Relaxed structures from a DFT study of these cases:
- Hf on In's site with added H near the interface of amorphous HfO2 on amorphous In3GaZn2O8
- Hf on In's site near the interface of amorphous HfO2 on amorphous In3GaZn2O8

They can include metastable forms and reference structures, such as a clean host or a free molecule. Learned potentials proposed many of the starting structures, and made any amorphous part.

A periodic cell (Ga10HHf41In29O160Zn20, charge +2), relaxed in HSE06:
261
Lattice="11 0 0 0 11 0 0 0 26.6804" pbc="T T T"
O 4.34 5.798 0.334
In 1.713 9.251 0.264
O 5.041 0.053 0.536
O 3.47 8.297 0.723
Ga 0.82 4.095 0.758
In 9.636 1.842 0.945
O 10.502 5.414 0.924
Zn 5.043 1.912 1.087
O 0.405 7.799 1.129
O 7.022 5.334 1.422
Zn 6.894 7.416 1.42
O 7.411 9.682 1.468
O 8.849 7.374 1.572
In 9.59 9.417 1.782
In 1.884 0.96 1.893
O 0.585 2.608 1.918
In 4.841 9.529 1.945
O 0.673 10.235 1.888
O 1.933 5.085 1.97
In 3.648 6.547 2.112
Zn 7.192 0.451 2.232
In 8.883 5.295 2.343
O 3.532 2.182 2.397
Zn 5.902 4.154 2.396
Ga 0.721 6.471 2.41
O 9.213 0.43 2.465
O 6.407 2.305 2.503
O 9.154 3.237 2.765
O 5.371 7.644 2.767
O 3.09 10.429 2.898
Zn 3 3.837 3.252
O 2.103 7.373 3.284
O 4.595 5.047 3.446
O 5.739 10.733 3.531
O 10.479 5.977 3.664
In 1.5 9.273 3.654
Zn 4.19 0.884 3.779
Zn 7.739 2.468 3.929
O 10.226 9.113 3.888
In 10.973 3.377 3.987
O 0.591 1.304 4.316
O 7.888 5.646 4.255
In 9.896 0.128 4.497
In 5.763 6.573 4.649
O 1.825 3.985 4.746
In 9.209 7.405 4.661
O 7.971 0.706 4.899
O 7.25 8.103 4.897
In 6.599 9.955 5.266
O 3.375 1.367 5.42
O 7.053 3.123 5.658
O 9.784 3.663 5.654
O 3.811 6.891 5.654
O 1.805 9.325 5.714
Ga 8.095 4.663 5.851
In 1.452 1.117 6.223
In 2.582 5.243 6.188
O 4.691 9.735 6.339
O 6.311 5.53 6.374
Ga 3.295 8.459 6.436
O 10.596 10.997 6.538
O 9.895 7.865 6.567
Ga 4.175 0.489 6.789
Zn 5.492 3.633 6.807
In 7.614 1.436 6.878
Zn 0.28 9.149 6.944
O 7.453 10.366 7.13
O 5.537 1.587 7.307
O 3.811 4.224 7.472
O 8.796 5.25 7.497
O 0.985 5.462 7.451
In 10.549 3.921 7.663
O 2.705 0.285 7.876
O 0.798 2.195 7.934
Ga 9.197 6.961 7.954
O 9.016 2.278 8.092
H 4.917 9.864 8.094
Zn 6.345 6.033 8.199
O 2.804 8.07 8.18
In 10.284 0.567 8.554
O 6.294 4.077 8.842
O 7.579 7.486 8.765
Zn 1.498 6.653 8.902
O 0.457 9.674 8.883
In 7.145 9.592 8.99
O 5.06 10.173 9.011
Zn 5.409 1.229 9.269
Zn 2.118 1.838 9.339
O 10.47 7.009 9.341
In 4.285 4.352 9.516
In 2.567 9.716 9.474
O 7.22 1.155 9.734
In 7.981 3.312 9.746
O 9.036 10.044 9.69
O 10.003 4.188 9.802
O 3.994 2.318 9.865
O 5.193 6.467 9.863
O 2.67 5.555 10.169
Ga 10.361 8.792 10.195
O 10.376 1.126 10.527
O 2.324 0.331 10.735
O 1.745 7.921 10.732
Ga 9.764 5.841 10.782
In 6.983 7.052 10.995
O 1.63 2.85 11.145
Hf 3.699 7.123 11.13
O 6.729 9.132 11.066
O 7.965 5.242 11.173
In 8.454 0.543 11.268
O 9.117 7.621 11.3
O 3.897 9.087 11.288
In 10.584 2.95 11.582
Zn 0.735 0.306 11.807
O 8.478 2.66 11.755
Ga 5.345 10.021 11.849
In 3.586 1.82 11.898
O 10.833 9.537 11.944
O 4.057 4.011 12.041
In 2.015 4.663 12.044
O 10.883 5.192 12.14
O 5.477 0.825 12.247
O 5.338 6.76 12.518
In 1.278 8.211 12.759
Zn 7.999 4.167 12.905
O 2.704 6.516 12.957
O 10.838 1.419 13.144
In 9.114 8.734 13.077
O 8.095 10.626 13.058
Ga 4.926 5.061 13.253
O 2.663 0.964 13.555
O 5.265 9.785 13.741
O 6.352 4.093 13.807
O 10.682 7.423 13.819
O 1.228 3.861 13.897
O 7.731 7.617 14.044
Zn 5.882 7.926 14.091
Hf 6.387 0.426 14.32
Hf 10.944 5.488 14.337
O 9.202 4.476 14.391
Zn 3.365 10.347 14.381
O 2.335 8.686 14.477
Zn 9.82 0.668 14.735
Hf 1.208 1.97 14.676
O 4.293 5.301 14.982
O 5.208 1.91 15.122
O 8.093 0.462 15.424
Hf 3.123 7.002 15.362
O 0.523 10.87 15.37
Zn 8.281 6.713 15.612
O 10.478 2.388 15.66
O 1.47 5.877 15.723
O 4.89 7.949 15.736
Hf 5.802 3.91 15.799
O 2.46 2.323 16.229
O 9.995 5.915 16.195
O 5.856 10.753 16.2
O 3.118 10.659 16.311
O 7.469 2.814 16.39
Hf 9.271 3.814 16.437
O 6.902 5.478 16.396
Hf 1.345 9.727 16.774
Hf 4.32 1.192 16.878
O 2.386 7.82 17.148
O 7.653 7.963 17.065
O 4.61 3.401 17.34
Hf 5.82 8.937 17.255
Hf 7.797 0.942 17.364
O 10.77 8.276 17.393
O 0.158 4.122 17.562
Hf 0.628 6.383 17.582
O 9.486 10.715 17.694
Hf 2.045 3.323 17.898
O 9.255 2.125 18.226
O 8.664 4.692 18.18
O 5.941 1.289 18.328
Hf 7.101 6.026 18.368
Hf 9.047 8.831 18.379
O 5.333 7.419 18.489
O 7.228 10.054 18.54
O 1.286 10.694 18.51
O 4.511 9.926 18.558
O 3.364 1.883 18.689
O 2.182 5.209 18.667
O 0.906 2.173 19.125
Hf 10.491 0.608 19.259
O 5.994 4.802 19.31
Hf 10.079 3.728 19.432
Hf 5.237 3.008 19.47
O 10.718 5.927 19.474
O 8.357 7.213 19.508
Hf 3.709 8.201 19.54
O 1.6 7.792 19.797
O 10.039 9.519 20.014
Hf 2.5 0.727 20.143
Hf 5.909 10.752 20.062
O 6.833 2.437 20.509
Hf 1.562 5.829 20.617
O 9.831 2 20.695
O 8.709 4.542 20.697
O 3.675 6.536 20.66
O 4.518 1.073 20.75
O 2.738 9.788 20.814
O 0.631 0.237 21.022
O 0.485 4.048 21.027
O 5.078 9.059 20.953
Hf 9.325 6.37 21.148
O 4.322 3.712 21.17
Hf 0.727 9.115 21.22
O 7.338 10.658 21.394
O 2.299 1.98 21.745
O 0.133 7.019 21.863
Hf 7.508 3.506 21.986
Hf 0.308 2.199 22.097
O 8.066 7.628 22.104
Hf 4.409 5.515 22.27
O 6.429 5.226 22.395
O 2.266 5.665 22.525
Hf 4.163 2.189 22.684
Hf 3.899 9.188 22.669
Hf 8.228 9.539 22.676
O 10.241 9.422 22.81
O 1.971 8.593 22.856
O 4.21 0.086 23.149
O 8.882 5.378 23.059
O 6.21 2.387 23.254
O 8.914 2.64 23.268
O 4.793 7.404 23.286
O 0.594 0.716 23.723
O 4.04 4.073 23.657
O 0.436 3.294 23.825
Hf 7.287 6.599 23.803
Hf 1.358 6.878 23.824
O 7.297 8.658 24.269
O 8.627 10.93 24.255
O 3.217 1.868 24.591
Hf 9.718 4.248 24.56
Hf 7.547 1.719 24.668
Hf 10.525 10.276 24.698
O 6.145 0.217 24.945
O 10.947 5.935 24.916
O 3.761 9.238 24.866
O 5.77 5.836 25.001
O 2.818 6.324 25.045
O 0.591 8.527 25.25
Hf 4.135 0.158 25.286
Hf 1.168 1.937 25.259
O 8.038 3.523 25.476
O 8.441 6.243 25.474
Hf 3.837 4.36 25.623
Hf 4.499 7.41 25.596
Hf 7.303 9.911 26.069
O 10.851 0.605 26.197
O 10.591 3.151 26.208
O 9.304 9.172 26.221
O 2.158 3.532 26.3
Zn 6.767 4.708 26.296
O 5.272 3.228 26.411
Hf 10.04 7.134 26.366
O 2.372 0.305 26.503
O 7.947 0.984 26.635
O 6.043 8.331 26.556
